Relaxed surfaces of SnRb2F4 (Pnma)

Miller indices refer to the conventional cell with roughly a = 7.7 Å, b = 5.8 Å, c = 12.4 Å. A slab's termination, or an adsorbate's site, needn't be the most stable one. Unless it was free, the lattice is the bulk crystal's, which may come from another functional.

A (010) slab (32 F, 16 Rb and 8 Sn atoms), relaxed in r2SCAN:
56
Lattice="7.7124 0 0 0 12.5113 0 0 0 27.6673" pbc="T T F"
Sn 2.305 7.121 8.895
Sn 6.161 11.646 8.895
F 0.16 0.235 9.187
F 4.016 6.02 9.187
F 5.337 1.109 9.509
F 1.481 5.147 9.509
Rb 6.306 7.565 9.533
Rb 2.449 11.202 9.533
F 3.675 8.649 9.563
F 7.531 10.118 9.563
Rb 7.504 2.914 9.669
Rb 3.648 3.341 9.669
F 1.495 7.598 10.737
F 5.352 11.168 10.737
F 2.172 1.339 10.901
F 6.028 4.917 10.901
Rb 4.689 0.859 12.316
Rb 0.833 5.396 12.316
Sn 0.896 0.658 12.363
F 0.197 2.674 12.382
F 4.053 3.582 12.382
Sn 4.752 5.598 12.363
F 6.229 7.32 12.371
Rb 4.008 9.242 12.401
Rb 0.152 9.525 12.401
F 2.373 11.447 12.371
F 2.17 1.353 13.801
F 6.026 4.903 13.801
F 1.686 7.609 13.866
F 5.543 11.158 13.866
F 5.339 1.064 15.296
Rb 7.561 2.987 15.267
Rb 3.704 3.269 15.267
F 1.483 5.192 15.296
Sn 2.96 6.914 15.305
F 3.66 8.93 15.285
F 7.516 9.837 15.285
Sn 6.816 11.853 15.305
Rb 6.88 7.115 15.351
Rb 3.023 11.652 15.351
F 1.685 7.594 16.766
F 5.541 11.173 16.766
F 2.361 1.343 16.93
F 6.217 4.913 16.93
Rb 4.065 9.17 17.998
Rb 0.209 9.597 17.998
Rb 5.263 1.309 18.135
F 0.182 2.394 18.104
F 4.038 3.862 18.104
Rb 1.407 4.946 18.135
F 6.231 7.365 18.158
F 2.375 11.402 18.158
F 3.696 6.491 18.481
F 7.552 12.276 18.481
Sn 1.551 0.865 18.772
Sn 5.407 5.391 18.772

A (101) slab (32 F, 16 Rb and 8 Sn atoms), relaxed in r2SCAN:
56
Lattice="5.8504 0 0 0 14.6974 0 0 0 28.1528" pbc="T T F"
Sn 1.463 4.501 8.008
Sn 1.463 10.704 8.539
F 0.041 5.659 8.819
F 2.884 5.659 8.819
Rb 4.388 8.061 8.838
F 1.463 8.575 8.854
F 4.388 1.287 8.98
Rb 1.463 0.801 9.246
F 1.463 12.811 9.251
Rb 4.388 13.273 9.647
F 1.463 3.514 9.817
F 2.941 10.623 9.951
F 5.835 10.623 9.951
Rb 4.388 3.647 10.463
Rb 1.463 6.885 11.061
F 4.388 7.163 11.418
F 2.947 0.142 11.615
F 5.829 0.142 11.615
Rb 1.463 12.306 12.033
Rb 4.388 9.853 12.255
F 4.388 12.578 12.52
Rb 1.463 2.699 12.672
F 2.963 5.073 12.761
F 5.813 5.073 12.761
F 4.388 2.208 12.874
F 1.463 9.643 12.885
Sn 4.388 0.088 13.059
Sn 4.388 6.314 13.522
Sn 1.463 8.383 14.631
Sn 1.463 14.609 15.094
F 4.388 5.054 15.267
F 1.463 12.489 15.278
F 0.038 9.624 15.392
F 2.887 9.624 15.392
Rb 4.388 11.999 15.481
F 1.463 2.12 15.632
Rb 1.463 4.844 15.898
Rb 4.388 2.392 16.12
F 0.022 14.555 16.538
F 2.903 14.555 16.538
F 1.463 7.535 16.735
Rb 4.388 7.812 17.091
Rb 1.463 11.05 17.69
F 0.016 4.074 18.202
F 2.91 4.074 18.202
F 4.388 11.183 18.335
Rb 1.463 1.425 18.506
F 4.388 1.886 18.902
Rb 4.388 13.897 18.906
F 1.463 13.41 19.173
F 4.388 6.122 19.298
Rb 1.463 6.637 19.315
F 2.966 9.038 19.334
F 5.81 9.038 19.334
Sn 4.388 3.993 19.613
Sn 4.388 10.196 20.145

A (102) slab (48 F, 24 Rb and 12 Sn atoms), relaxed in r2SCAN with the first 36 atoms held:
84
Lattice="5.8504 0 0 0 19.8609 0 0 0 30.1935" pbc="T T F"
Rb 1.463 16.888 12.14
Sn 4.388 19.553 12.227
F 4.388 17.296 12.527
F 4.388 5.315 12.808
Rb 1.463 11.208 13.021
F 1.463 8.19 13.195
Rb 4.388 14.626 13.199
Rb 1.463 5.235 13.336
F 4.388 11.671 13.34
Rb 4.388 8.653 13.515
F 1.463 14.546 13.727
F 1.463 2.565 14.009
Sn 1.463 0.308 14.308
Rb 4.388 2.973 14.396
F 1.463 18.268 15.259
F 2.958 10.403 15.409
F 5.817 10.403 15.409
Rb 4.388 17.768 15.447
Sn 4.388 11.844 15.611
F 0.033 0.802 15.676
F 2.892 0.802 15.676
F 2.958 5.188 15.718
F 5.817 5.188 15.718
Sn 1.463 14.007 15.783
Rb 1.463 8.083 15.947
F 0.033 15.447 15.985
F 2.892 15.447 15.985
F 4.388 7.583 16.134
Rb 1.463 3.017 16.998
Sn 4.388 5.682 17.086
F 4.388 3.425 17.385
F 4.388 11.305 17.667
Rb 1.463 17.198 17.879
Rb 4.388 0.755 18.057
F 1.463 14.179 18.053
F 4.388 17.661 18.199
F 4.388 19.177 7.949
Rb 1.463 4.829 8.342
Rb 1.463 19.15 8.333
F 1.463 2.105 8.405
F 4.388 5.577 8.486
Rb 4.388 8.485 8.571
Rb 4.388 1.876 8.651
F 1.463 8.222 8.758
F 1.463 16.45 9.331
Sn 1.463 14.248 9.405
Rb 4.388 16.982 9.521
F 1.463 12.375 10.486
F 2.94 4.332 10.618
F 5.835 4.332 10.618
Rb 4.388 11.941 10.63
Sn 4.388 5.742 10.738
F 2.957 14.645 10.742
F 5.818 14.645 10.742
Sn 1.463 7.95 10.906
F 2.951 19.127 10.854
F 5.824 19.127 10.854
F 0.028 9.413 10.97
F 2.897 9.413 10.97
Rb 1.463 2.011 11.102
F 4.388 1.632 11.385
Rb 1.463 11.232 18.238
Rb 4.388 14.367 18.364
F 1.463 8.608 18.826
Sn 1.463 6.303 19.114
Rb 4.388 8.945 19.297
F 1.463 19.376 19.554
F 0.033 1.868 19.972
F 2.892 1.868 19.972
F 1.463 4.448 20.074
F 2.974 16.241 20.102
F 5.801 16.241 20.102
Sn 4.388 17.645 20.291
Rb 4.388 4.28 20.494
F 0.052 6.818 20.475
F 2.873 6.818 20.475
F 0.038 11.325 20.66
F 2.887 11.325 20.66
Rb 1.463 13.975 20.879
Sn 1.463 0.94 21.023
F 4.388 13.579 20.981
Rb 1.463 8.983 21.719
F 4.388 9.528 22.007
Sn 4.388 11.676 22.024

A (011) slab (32 F, 16 Rb and 8 Sn atoms), relaxed in r2SCAN with the first 20 atoms held:
56
Lattice="7.7124 0 0 0 13.8116 0 0 0 26.5981" pbc="T T F"
Rb 0.837 6.622 11.552
Rb 3.02 13.528 11.552
Sn 6.818 0.063 11.714
Sn 4.75 6.969 11.714
F 5.254 1.562 12.415
F 6.315 8.468 12.415
F 5.996 5.683 12.691
F 5.572 12.589 12.691
Rb 7.459 3.347 13.25
Rb 4.109 10.253 13.25
Rb 3.603 3.559 13.348
Rb 0.253 10.464 13.348
F 2.14 1.223 13.907
F 1.716 8.128 13.907
F 1.398 5.344 14.183
F 2.458 12.25 14.183
Sn 2.962 6.843 14.884
Sn 0.894 13.748 14.884
Rb 4.693 0.283 15.046
Rb 6.876 7.189 15.046
Rb 7.71 5.683 8.254
Rb 3.858 12.589 8.254
F 1.928 3.711 8.47
F 1.928 10.617 8.47
F 2.756 1.035 9.019
F 1.1 7.941 9.019
Sn 0.928 2.2 9.414
Sn 2.928 9.105 9.414
Rb 4.608 2.932 9.871
Rb 6.96 9.838 9.871
F 6.029 6.854 10.11
F 5.54 13.76 10.11
F 7.436 3.857 10.232
F 4.133 10.763 10.232
F 1.988 2.506 11.141
F 3.782 5.19 11.098
F 1.868 9.412 11.141
F 0.074 12.095 11.098
F 7.638 1.716 15.5
F 5.844 4.4 15.457
F 3.93 8.622 15.5
F 5.724 11.305 15.457
F 3.58 3.049 16.366
F 0.277 9.954 16.366
F 2.172 0.052 16.488
F 1.684 6.958 16.488
Rb 0.752 3.974 16.727
Rb 3.104 10.88 16.727
Sn 4.784 4.706 17.184
Sn 6.785 11.612 17.184
F 6.612 5.871 17.579
F 4.957 12.777 17.579
F 5.784 3.195 18.128
F 5.785 10.101 18.128
Rb 3.854 1.223 18.344
Rb 0.002 8.128 18.344

A (001) slab (16 F, 8 Rb and 4 Sn atoms), relaxed in r2SCAN with the first 12 atoms held:
28
Lattice="5.8504 0 0 0 7.7124 0 0 0 28.1779" pbc="T T F"
F 1.463 6.315 12.001
Rb 4.388 6.876 11.958
F 2.958 1.716 12.326
F 5.817 1.716 12.326
F 4.388 3.839 13.512
Rb 1.463 4.109 13.972
Rb 1.463 0.253 14.206
F 4.388 7.695 14.666
F 2.958 5.572 15.852
F 5.817 5.572 15.852
F 1.463 2.458 16.177
Rb 4.388 3.02 16.22
Rb 4.388 4.072 8.168
F 1.463 3.671 8.493
F 0.069 5.928 9.568
F 2.856 5.928 9.568
F 4.388 1.506 9.923
Rb 1.463 0.792 9.971
Sn 1.463 4.698 10.401
Sn 4.388 2.959 11.569
Sn 4.388 6.816 16.609
Sn 1.463 0.842 17.777
Rb 1.463 4.648 18.206
F 4.388 5.362 18.254
F 0.069 2.072 18.61
F 2.856 2.072 18.61
F 1.463 7.527 19.685
Rb 4.388 0.215 20.01

A (011) slab (32 F, 16 Rb and 8 Sn atoms), relaxed in r2SCAN with the first 24 atoms held:
56
Lattice="7.7124 0 0 0 13.8116 0 0 0 27.5957" pbc="T T F"
F 2.14 3.701 11.756
F 1.716 10.607 11.756
F 2.458 0.916 12.032
F 1.398 7.822 12.032
Sn 0.894 2.415 12.733
Sn 2.962 9.321 12.733
Rb 4.693 2.762 12.895
Rb 6.876 9.667 12.895
F 5.996 6.894 13.25
F 5.572 13.8 13.25
F 0.017 4.169 13.553
F 3.839 11.075 13.553
F 3.874 5.215 14.042
F 7.695 12.121 14.042
F 2.14 2.49 14.346
F 1.716 9.396 14.346
Rb 0.837 6.622 14.701
Rb 3.02 13.528 14.701
Sn 6.818 0.063 14.863
Sn 4.75 6.969 14.863
F 5.254 1.562 15.563
F 6.315 8.468 15.563
F 5.996 5.683 15.839
F 5.572 12.589 15.839
F 5.47 2.077 8.054
F 6.098 8.982 8.054
F 0.482 0.937 9.204
F 3.375 7.843 9.204
Rb 3.076 2.219 9.401
Rb 0.78 9.125 9.401
Sn 6.815 2.554 9.452
Sn 4.754 9.46 9.452
F 5.191 3.924 10.455
F 6.377 10.829 10.455
F 5.755 1.189 10.589
F 5.814 8.095 10.589
Rb 7.336 5.778 11.214
Rb 3.695 6.073 11.224
Rb 4.233 12.684 11.214
Rb 0.162 12.979 11.224
Rb 7.551 3.311 16.372
Rb 3.479 3.606 16.382
Rb 4.018 10.217 16.372
Rb 0.377 10.512 16.382
F 1.958 1.289 17.006
F 1.898 8.195 17.006
F 1.335 5.46 17.141
F 2.521 12.366 17.141
Sn 2.958 6.83 18.143
Sn 0.898 13.736 18.143
Rb 4.636 0.259 18.195
Rb 6.932 7.165 18.195
F 7.231 1.541 18.392
F 4.338 8.447 18.392
F 2.242 0.402 19.542
F 1.614 7.307 19.542

A (102) slab (48 F, 24 Rb and 12 Sn atoms), relaxed in r2SCAN with the first 42 atoms held:
84
Lattice="5.8504 0 0 0 19.8609 0 0 0 31.3937" pbc="T T F"
Rb 1.463 16.888 12.14
Sn 4.388 19.553 12.227
F 4.388 17.296 12.527
F 4.388 5.315 12.808
Rb 1.463 11.208 13.021
F 1.463 8.19 13.195
Rb 4.388 14.626 13.199
Rb 1.463 5.235 13.336
F 4.388 11.671 13.34
Rb 4.388 8.653 13.515
F 1.463 14.546 13.727
F 1.463 2.565 14.009
Sn 1.463 0.308 14.308
Rb 4.388 2.973 14.396
F 1.463 18.268 15.259
F 2.958 10.403 15.409
F 5.817 10.403 15.409
Rb 4.388 17.768 15.447
Sn 4.388 11.844 15.611
F 0.033 0.802 15.676
F 2.892 0.802 15.676
F 2.958 5.188 15.718
F 5.817 5.188 15.718
Sn 1.463 14.007 15.783
Rb 1.463 8.083 15.947
F 0.033 15.447 15.985
F 2.892 15.447 15.985
F 4.388 7.583 16.134
Rb 1.463 3.017 16.998
Sn 4.388 5.682 17.086
F 4.388 3.425 17.385
F 4.388 11.305 17.667
Rb 1.463 17.198 17.879
Rb 4.388 0.755 18.057
F 1.463 14.179 18.053
Rb 1.463 11.225 18.195
F 4.388 17.661 18.199
Rb 4.388 14.643 18.373
F 1.463 0.674 18.585
F 1.463 8.554 18.867
Sn 1.463 6.297 19.166
Rb 4.388 8.963 19.254
F 4.388 18.516 7.715
Rb 1.463 18.588 7.947
F 1.463 1.3 8.294
Rb 4.388 1.162 8.456
Sn 1.463 14.075 9.434
F 1.463 16.254 9.449
Rb 4.388 16.767 9.651
F 1.463 12.154 10.448
Rb 4.388 11.852 10.531
Rb 1.463 1.842 10.837
F 0.029 4.237 10.783
F 2.896 4.237 10.783
Sn 4.388 5.534 10.772
F 2.953 14.424 10.796
F 5.823 14.424 10.796
F 2.98 19.048 10.851
F 5.795 19.048 10.851
Sn 1.463 8.119 11.074
F 0.022 9.496 11.237
F 2.903 9.496 11.237
F 4.388 1.56 11.271
F 1.463 4.429 20.123
F 2.948 16.355 20.157
F 5.828 16.355 20.157
Sn 4.388 17.732 20.32
F 0.055 6.803 20.543
F 2.87 6.803 20.543
Sn 1.463 0.456 20.622
F 2.954 1.753 20.61
F 5.821 1.753 20.61
Rb 4.388 4.147 20.557
F 0.028 11.427 20.598
F 2.897 11.427 20.598
F 4.388 13.696 20.946
Rb 1.463 13.998 20.863
Rb 1.463 9.084 21.743
F 4.388 9.597 21.945
Sn 4.388 11.776 21.96
Rb 1.463 4.828 22.937
F 4.388 4.69 23.1
Rb 4.388 7.263 23.447
F 1.463 7.334 23.678

A (010) slab (48 F, 24 Rb and 12 Sn atoms), relaxed in r2SCAN with the first 32 atoms held:
84
Lattice="7.7124 0 0 0 12.5113 0 0 0 33.5178" pbc="T T F"
F 2.14 1.365 13.8
F 5.996 4.89 13.8
F 1.716 7.621 13.867
F 5.572 11.146 13.867
F 5.254 1.04 15.296
Rb 7.459 3.011 15.296
Rb 3.603 3.244 15.296
F 1.398 5.216 15.296
Sn 2.962 6.87 15.296
Rb 6.876 7.252 15.296
F 3.839 8.806 15.296
F 7.695 9.961 15.296
Rb 3.02 11.514 15.296
Sn 6.818 11.897 15.296
F 1.716 7.621 16.726
F 5.572 11.146 16.726
F 2.14 1.365 16.792
F 5.996 4.89 16.792
Sn 0.894 0.614 18.221
Rb 4.693 0.997 18.221
F 0.017 2.551 18.221
F 3.874 3.705 18.221
Rb 0.837 5.259 18.221
Sn 4.75 5.641 18.221
F 6.315 7.296 18.221
Rb 4.109 9.267 18.221
Rb 0.253 9.5 18.221
F 2.458 11.471 18.221
F 2.14 1.365 19.651
F 5.996 4.89 19.651
F 1.716 7.621 19.717
F 5.572 11.146 19.717
Sn 2.28 7.124 8.907
Sn 6.136 11.643 8.907
F 0.135 0.231 9.199
F 3.991 6.025 9.199
F 5.309 1.108 9.514
F 1.453 5.148 9.514
Rb 6.289 7.547 9.539
Rb 2.433 11.22 9.539
F 3.651 8.655 9.569
F 7.508 10.112 9.569
Rb 7.483 2.908 9.678
Rb 3.627 3.348 9.678
F 1.484 7.59 10.757
F 5.34 11.177 10.757
F 2.143 1.349 10.913
F 5.999 4.906 10.913
Rb 4.668 0.881 12.336
Rb 0.812 5.374 12.336
Sn 0.872 0.653 12.377
F 0.118 2.645 12.401
F 3.974 3.611 12.401
Sn 4.728 5.602 12.377
F 6.228 7.331 12.391
Rb 4.008 9.229 12.382
Rb 0.152 9.537 12.382
F 2.371 11.436 12.391
F 5.341 1.075 21.127
Rb 7.56 2.974 21.135
Rb 3.704 3.282 21.135
F 1.485 5.181 21.127
Sn 2.984 6.909 21.14
F 3.739 8.9 21.117
F 7.595 9.867 21.117
Sn 6.841 11.858 21.14
Rb 6.9 7.137 21.182
Rb 3.044 11.63 21.182
F 1.713 7.605 22.605
F 5.569 11.162 22.605
F 2.372 1.334 22.761
F 6.228 4.922 22.761
Rb 4.086 9.164 23.84
Rb 0.23 9.603 23.84
F 0.205 2.4 23.949
F 4.061 3.856 23.949
Rb 5.279 1.292 23.979
Rb 1.423 4.964 23.979
F 6.259 7.363 24.003
F 2.403 11.403 24.003
F 3.722 6.487 24.319
F 7.578 12.28 24.319
Sn 1.576 0.868 24.611
Sn 5.432 5.388 24.611
